Relaxed point defects in La3Co4B4N3 (I4/mmm)

Each is one defect in a periodic cell, named by the atoms that it adds and removes. Nearby atoms may have rearranged, and its site needn't be the most stable one. Unless it was free, the lattice is the bulk crystal's, which may come from another functional.

One N vacancy (B20Co20La15N14), relaxed in r2SCAN:
69
Lattice="7.3972 3.6986 0 3.6986 -7.3972 0 -5.5479 -1.8493 -12.2821" pbc="T T T"
B -3.694 -3.709 -10.808
B -0.005 -3.688 -10.809
B 3.688 -3.703 -10.809
B 0.01 0.005 -10.808
B 0 -7.396 -10.423
Co 1.858 -7.394 -9.861
Co -0.003 -5.538 -9.861
Co 3.698 -5.547 -9.851
Co -1.848 -3.699 -9.851
Co 1.841 -3.697 -9.857
Co 5.539 -3.701 -9.86
Co -3.694 -1.857 -9.86
Co 3.698 -1.856 -9.857
Co 0 -1.842 -9.856
Co 1.857 -0.001 -9.855
B 5.538 -5.559 -8.856
B 1.848 -1.849 -8.859
B -1.86 -5.538 -8.848
B 1.859 -5.534 -8.848
B -1.837 -1.859 -8.848
La 0.003 -7.394 -7.453
La 0 -3.693 -7.483
La 3.691 -3.696 -7.49
La 0.003 -0.002 -7.491
La 3.7 -0.007 -7.49
N 1.849 -5.547 -7.364
N 5.548 -5.547 -7.371
N -1.851 -1.85 -7.364
N 5.548 -1.85 -7.363
N 1.848 -1.848 -7.368
N 0.002 -3.7 -4.914
N 3.701 -3.698 -4.918
N 7.397 -3.699 -4.911
N 0.001 0 -4.918
N 3.698 0.001 -4.919
La 5.545 -5.551 -4.829
La 1.847 -5.546 -4.791
La 1.849 -1.855 -4.799
La 5.547 -1.842 -4.792
La 5.556 1.846 -4.792
B 3.686 -3.688 -3.434
B 7.407 -3.687 -3.426
B -0.01 -0.014 -3.434
B 3.71 -0.01 -3.434
B 7.398 0 -3.423
Co 3.69 -5.551 -2.421
Co 1.849 -3.706 -2.426
Co 5.544 -3.691 -2.422
Co 9.247 -3.699 -2.431
Co 0.008 -1.851 -2.425
Co 3.698 -1.849 -2.431
Co 7.39 -1.848 -2.427
Co 1.853 -0.01 -2.421
Co 5.548 0.007 -2.425
Co 3.707 1.852 -2.422
B 5.548 -5.549 -1.859
B 1.854 -1.86 -1.473
B 9.236 -1.855 -1.474
B 5.543 -1.839 -1.474
B 5.558 1.854 -1.473
La 3.695 -3.707 -0.001
La 7.39 -3.694 -0.001
N 1.881 -1.869 0.001
N 9.226 -1.879 0
N 5.517 -1.829 -0.001
La 0.008 -0.005 0.001
La 3.702 0.008 0.001
La 7.397 0 0
N 5.568 1.879 0
